Relaxed surfaces of VCuTl2Se4 (Fddd)

Miller indices refer to the conventional cell with roughly a = 5.5 Å, b = 13.3 Å, c = 23.1 Å. A slab's termination, or an adsorbate's site, needn't be the most stable one. Unless it was free, the lattice is the bulk crystal's, which may come from another functional.

A (001) slab (2 Cu, 8 Se, 4 Tl and 2 V atoms), relaxed in r2SCAN+rVV10:
16
Lattice="5.5221 0 0 2.761 6.5809 0 0 0 23.4019" pbc="T T F"
Se 1.488 1.341 7.429
Se 6.795 5.24 7.429
Tl 4.142 3.29 7.526
Cu 0 0 8.736
V 2.761 0 8.771
Se 4.085 1.326 10.117
Se 4.199 5.255 10.117
Tl 1.381 3.29 10.322
Tl 0 0 13.08
Se 2.818 1.964 13.285
Se 5.465 4.617 13.285
V 4.142 3.29 14.631
Cu 1.381 3.29 14.666
Tl 2.761 0 15.876
Se 5.414 1.95 15.973
Se 2.869 4.631 15.973

A (013) slab (8 Cu, 32 Se, 16 Tl and 8 V atoms), relaxed in r2SCAN+rVV10 with the first 28 atoms held:
64
Lattice="5.5221 0 0 0 22.9166 0 0 0 28.2434" pbc="T T F"
Se 1.456 7.502 11.983
Se 5.446 18.96 11.983
Tl 4.142 2.067 12.083
Tl 2.761 13.525 12.083
Cu 0 5.669 12.451
V 2.761 5.669 12.451
Cu 1.381 17.128 12.451
V 4.142 17.128 12.451
Tl 4.142 9.272 12.819
Tl 2.761 20.73 12.819
Se 1.456 3.837 12.918
Se 5.446 15.295 12.918
Se 1.305 10.86 13.963
Se 0.076 22.319 13.963
Se 4.066 6.148 14.28
Se 2.837 17.606 14.28
Se 2.685 1.713 15.325
Se 4.217 13.171 15.325
Tl 1.381 7.736 15.424
Tl 0 19.195 15.424
V 0 11.339 15.792
Cu 2.761 11.339 15.792
V 1.381 22.797 15.792
Cu 4.142 22.797 15.792
Tl 0 3.483 16.161
Tl 1.381 14.941 16.161
Se 4.217 9.507 16.26
Se 2.685 20.965 16.26
Se 0.213 10.803 7.308
Se 1.168 22.262 7.308
Se 4.163 1.772 8.551
Se 2.74 13.23 8.551
Tl 0.158 8.108 8.822
Tl 1.222 19.566 8.822
V 1.484 11.406 9.095
Cu 4.245 11.423 9.05
Cu 2.657 22.881 9.05
V 5.419 22.864 9.095
Tl 1.343 3.389 9.67
Se 2.796 9.612 9.701
Tl 0.037 14.847 9.67
Se 4.106 21.07 9.701
Se 4.035 5.224 10.597
Se 2.868 16.683 10.597
Se 1.246 0.499 10.916
Se 0.135 11.957 10.916
Se 2.896 5.051 17.327
Se 4.007 16.51 17.327
Se 0.107 0.326 17.646
Se 1.274 11.784 17.646
Se 0.035 7.396 18.542
Se 1.345 18.855 18.542
Tl 2.798 2.162 18.573
Tl 4.104 13.62 18.573
V 4.245 5.602 19.149
V 2.657 17.061 19.149
Cu 1.484 5.586 19.193
Cu 5.419 17.044 19.193
Tl 2.919 8.901 19.422
Tl 3.983 20.359 19.422
Se 5.501 3.778 19.692
Se 1.402 15.237 19.692
Se 2.974 6.205 20.935
Se 3.929 17.663 20.935

A (012) slab (6 Cu, 24 Se, 12 Tl and 6 V atoms), relaxed in r2SCAN+rVV10 with the first 20 atoms held:
48
Lattice="5.5221 0 0 2.761 17.5679 0 0 0 29.2312" pbc="T T F"
Se 4.066 4.809 11.639
Tl 5.522 14.716 12.393
Tl 4.142 1.464 12.479
Se 5.598 11.371 13.234
Se 1.456 6.818 13.415
V 2.761 4.93 13.526
Cu 5.522 4.93 13.526
Se 1.456 3.043 13.636
Se 2.837 16.058 13.818
Tl 4.142 8.397 14.573
Tl 2.761 12.713 14.659
Se 4.066 5.052 15.413
Se 2.685 0.499 15.595
V 4.142 16.18 15.705
Cu 6.903 16.18 15.705
Se 5.446 14.292 15.816
Se 6.827 9.739 15.998
Tl 5.522 2.078 16.752
Tl 1.381 6.394 16.838
Se 2.837 16.301 17.592
Se 3.971 17.204 7.303
Tl 4.022 14.258 8.328
Se 4.201 1.814 8.941
Cu 5.458 17.514 9.128
V 8.219 17.491 9.162
Se 6.909 15.618 9.445
Se 5.729 11.086 9.451
Tl 1.364 3.199 10.349
Tl 5.568 8.076 10.452
Se 1.28 0.15 11.056
Cu 4.222 11.207 11.29
Se 2.765 13.103 11.288
V 6.966 11.236 11.37
Se 2.735 9.332 11.554
Se 4.168 11.778 17.677
Se 4.138 8.006 17.943
Cu 2.68 9.903 17.941
V 5.458 9.874 17.861
Se 2.861 3.392 18.175
Tl 6.857 13.034 18.779
Tl 2.778 0.343 18.882
Se 5.516 5.492 19.786
Se 6.696 10.024 19.78
Cu 1.445 3.596 20.103
V 4.206 3.619 20.07
Se 5.462 1.728 20.29
Tl 2.881 6.852 20.903
Se 2.932 3.906 21.928

A (011) slab (4 Cu, 16 Se, 8 Tl and 4 V atoms), relaxed in r2SCAN+rVV10 with the first 12 atoms held:
32
Lattice="5.5221 0 0 0 13.3681 0 0 0 24.5278" pbc="T T F"
Se 5.446 2.025 9.911
Se 4.217 8.709 9.911
Se 1.305 6.389 11.223
Se 2.837 13.073 11.223
Tl 2.761 3.141 11.52
Tl 1.381 9.825 11.52
Tl 0 0.508 13.008
Tl 4.142 7.192 13.008
Se 0.076 3.945 13.304
Se 4.066 10.629 13.304
Se 2.685 1.624 14.617
Se 1.456 8.308 14.617
Se 2.906 0.655 7.547
Se 1.236 7.339 7.547
Tl 1.352 4.09 7.584
Tl 2.789 10.774 7.584
Se 4.181 5.037 8.974
Se 5.483 11.721 8.974
Cu 1.422 0.229 9.362
V 4.169 0.196 9.396
Cu 2.72 6.913 9.362
V 5.495 6.88 9.396
V 1.408 3.453 15.132
V 2.734 10.137 15.132
Cu 4.183 3.42 15.166
Cu 5.481 10.104 15.166
Se 2.722 5.296 15.554
Se 1.42 11.98 15.554
Tl 0.028 6.243 16.943
Tl 4.113 12.927 16.943
Se 0.145 2.994 16.98
Se 3.997 9.678 16.98
